Relaxed structures: I4/mmm HfH2(101) on Fm-3m Au(100)

8 cells of HfH2(101) on 9 of Au(100), with [1-1-1] along [01-3]; the film is strained by +0.6% and −0.7% in the plane and +0.2% along its normal. The learned potential PET-MAD placed the film on the substrate, for up to three pairs of terminations. DFT then relaxed up to 6 Å on each side of the interface, with the rest of the substrate held and the rest of the film rigid, and the same atoms of each slab alone.

The interface (54 Au, 64 H and 32 Hf atoms), relaxed in r2SCAN+rVV10:
150
Lattice="2.9074 5.8147 0 -11.6294 2.9074 0 0 0 35.84" pbc="T T F"
Au -4.358 1.448 7.051
Au -1.451 1.448 7.051
Au -10.173 4.355 7.051
Au -7.266 4.355 7.051
Au -4.358 4.355 7.051
Au -1.451 4.355 7.051
Au 1.456 4.355 7.051
Au -7.266 7.262 7.051
Au -4.358 7.262 7.051
Au -8.721 2.9 9.088
Au -5.814 2.9 9.088
Au -2.906 2.9 9.088
Au 0.001 2.9 9.088
Au -8.721 5.807 9.088
Au -5.814 5.807 9.088
Au -2.906 5.807 9.088
Au 0.001 5.807 9.088
Au -8.721 8.715 9.088
Au -4.354 1.457 11.155
Au -1.447 1.457 11.155
Au -10.169 4.364 11.155
Au -7.262 4.364 11.155
Au -4.354 4.364 11.155
Au -1.447 4.364 11.155
Au 1.46 4.364 11.155
Au -7.262 7.271 11.155
Au -4.354 7.271 11.155
Au 0 0.007 13.216
Au -8.723 2.906 13.21
Au -5.829 2.931 13.214
Au -2.929 2.937 13.198
Au 0.002 2.905 13.177
Au -8.698 5.796 13.185
Au -5.786 5.814 13.211
Au -2.897 5.842 13.218
Au 0.01 5.844 13.217
Au -1.436 4.347 15.226
Au 1.475 4.283 15.204
Au -7.252 7.231 15.229
Au -4.378 1.553 15.267
Au -1.461 1.562 15.264
Au -10.179 4.386 15.278
Au -7.279 4.377 15.3
Au -4.367 4.398 15.32
Au -4.359 7.304 15.292
Au 0.104 5.818 17.205
Au 2.733 5.785 17.242
Au -9.121 2.897 17.406
Au -2.539 5.809 17.353
Au -3.194 2.944 17.499
Au 0.106 2.927 17.458
Au -6.303 2.984 17.531
Au -8.263 5.847 17.519
Au -5.275 5.872 17.547
H -1.431 2.024 19.307
H -9.773 4.967 19.344
H -4.724 2.038 19.395
H -7.995 2.081 19.52
H -6.516 4.995 19.514
H -3.265 4.994 19.544
H 0.01 5.012 19.467
H -8.34 7.919 19.499
Hf -1.598 3.988 19.607
Hf 1.673 4.006 19.616
Hf -8.106 4.013 19.747
Hf -4.857 3.984 19.708
Hf -6.709 6.921 19.738
Hf -3.064 1.125 19.773
Hf 0.244 1.131 19.756
Hf -3.457 6.923 19.76
H -9.738 3.018 20.524
H -3.188 3.02 20.518
H 0.06 3.035 20.485
H -8.325 5.922 20.52
H -5.043 5.898 20.542
H -1.761 5.894 20.491
H 1.522 5.908 20.472
H -6.459 3.008 20.55
H -3.119 1.018 21.833
H 0.151 1.022 21.824
H -8.206 3.937 21.83
H -4.936 3.944 21.814
H -1.672 3.952 21.758
H 1.594 3.951 21.758
H -6.763 6.846 21.822
H -3.485 6.834 21.836
Hf -9.819 2.954 22.539
Hf -6.542 2.952 22.545
Hf -3.272 2.952 22.522
Hf -0.02 2.954 22.496
Hf -1.821 5.847 22.525
Hf -8.39 5.859 22.516
Hf -5.102 5.854 22.537
Hf 1.449 5.851 22.52
H -4.924 1.932 23.209
H -1.659 1.935 23.207
H -3.477 4.844 23.196
H -0.204 4.841 23.193
H -10.036 4.851 23.206
H -6.763 4.851 23.203
H -8.569 7.751 23.2
H -5.295 7.752 23.208
H -10.044 2.81 24.565
H -6.773 2.81 24.565
H -3.502 2.81 24.565
H -0.231 2.81 24.565
H -8.59 5.717 24.565
H -5.319 5.717 24.565
H -2.048 5.717 24.565
H 1.222 5.717 24.565
Hf -5.141 1.808 25.235
Hf -1.871 1.808 25.235
Hf -10.229 4.716 25.235
Hf -6.958 4.716 25.235
Hf -3.688 4.716 25.235
Hf -0.417 4.716 25.235
Hf -8.776 7.623 25.235
Hf -5.505 7.623 25.235
H -0.235 0.804 25.975
H -8.594 3.712 25.975
H -5.323 3.712 25.975
H -2.052 3.712 25.975
H 1.219 3.712 25.975
H -7.14 6.619 25.975
H -3.869 6.619 25.975
H -0.599 6.619 25.975
H -5.342 1.679 27.3
H -2.071 1.679 27.3
H -10.43 4.586 27.3
H -7.159 4.586 27.3
H -3.888 4.586 27.3
H -0.618 4.586 27.3
H -8.976 7.494 27.3
H -5.705 7.494 27.3
Hf -0.452 0.668 27.994
Hf -8.811 3.575 27.994
Hf -5.54 3.575 27.994
Hf -2.269 3.575 27.994
Hf 1.002 3.575 27.994
Hf -7.357 6.483 27.994
Hf -4.086 6.483 27.994
Hf -0.815 6.483 27.994
H -7.151 2.593 28.8
H -3.88 2.593 28.8
H -0.61 2.593 28.8
H -8.968 5.5 28.8
H -5.697 5.5 28.8
H -2.427 5.5 28.8
H 0.844 5.5 28.8
H -7.515 8.408 28.8

The strained slab of I4/mmm HfH2(101) alone (64 H and 32 Hf atoms), relaxed in r2SCAN+rVV10:
96
Lattice="2.9074 5.8147 0 -11.6294 2.9074 0 0 0 23.04" pbc="T T F"
H -7.697 2.216 6.615
H -4.426 2.216 6.615
H -1.156 2.216 6.615
H -9.514 5.123 6.615
H -6.243 5.123 6.615
H -2.973 5.123 6.615
H 0.298 5.123 6.615
H -8.061 8.03 6.615
Hf -2.752 1.237 7.473
Hf 0.519 1.236 7.473
Hf -7.84 4.144 7.473
Hf -4.569 4.144 7.473
Hf -1.298 4.144 7.473
Hf 1.973 4.144 7.473
Hf -6.386 7.051 7.473
Hf -3.115 7.052 7.473
H -9.494 3.131 8.099
H -6.223 3.131 8.099
H -2.953 3.131 8.099
H 0.318 3.13 8.099
H -8.04 6.038 8.099
H -4.77 6.038 8.099
H -1.499 6.038 8.099
H 1.772 6.038 8.099
H -2.99 1.094 9.442
H 0.281 1.094 9.442
H -8.078 4.002 9.442
H -4.807 4.002 9.442
H -1.536 4.001 9.442
H 1.735 4.001 9.442
H -6.624 6.909 9.442
H -3.353 6.909 9.442
Hf -9.739 2.984 10.17
Hf -6.469 2.984 10.17
Hf -3.198 2.984 10.171
Hf 0.073 2.984 10.171
Hf -8.286 5.891 10.171
Hf -5.015 5.891 10.17
Hf -1.744 5.891 10.17
Hf 1.527 5.891 10.17
H -4.845 1.978 10.843
H -1.574 1.978 10.844
H -9.933 4.885 10.843
H -6.662 4.885 10.843
H -3.391 4.885 10.844
H -0.121 4.885 10.844
H -8.479 7.792 10.843
H -5.208 7.793 10.843
H -9.99 2.834 12.194
H -6.72 2.834 12.194
H -3.449 2.834 12.194
H -0.178 2.834 12.194
H -8.537 5.741 12.194
H -5.266 5.741 12.194
H -1.995 5.741 12.194
H 1.276 5.741 12.194
Hf -5.088 1.832 12.864
Hf -1.817 1.832 12.864
Hf -10.176 4.739 12.864
Hf -6.905 4.739 12.864
Hf -3.634 4.739 12.864
Hf -0.364 4.739 12.864
Hf -8.722 7.647 12.864
Hf -5.452 7.647 12.864
H -0.182 0.828 13.604
H -8.54 3.736 13.604
H -5.27 3.736 13.604
H -1.999 3.736 13.604
H 1.272 3.736 13.604
H -7.087 6.643 13.604
H -3.816 6.643 13.604
H -0.545 6.643 13.604
H -5.289 1.703 14.929
H -2.018 1.703 14.929
H -10.377 4.61 14.929
H -7.106 4.61 14.929
H -3.835 4.61 14.929
H -0.564 4.61 14.929
H -8.923 7.518 14.929
H -5.652 7.518 14.929
Hf -0.399 0.692 15.623
Hf -8.757 3.599 15.623
Hf -5.487 3.599 15.623
Hf -2.216 3.599 15.623
Hf 1.055 3.599 15.623
Hf -7.304 6.507 15.623
Hf -4.033 6.507 15.623
Hf -0.762 6.507 15.623
H -10.369 2.617 16.429
H -7.098 2.617 16.429
H -3.827 2.617 16.429
H -0.556 2.617 16.429
H -8.915 5.524 16.429
H -5.644 5.524 16.429
H -2.373 5.524 16.429
H 0.897 5.524 16.429
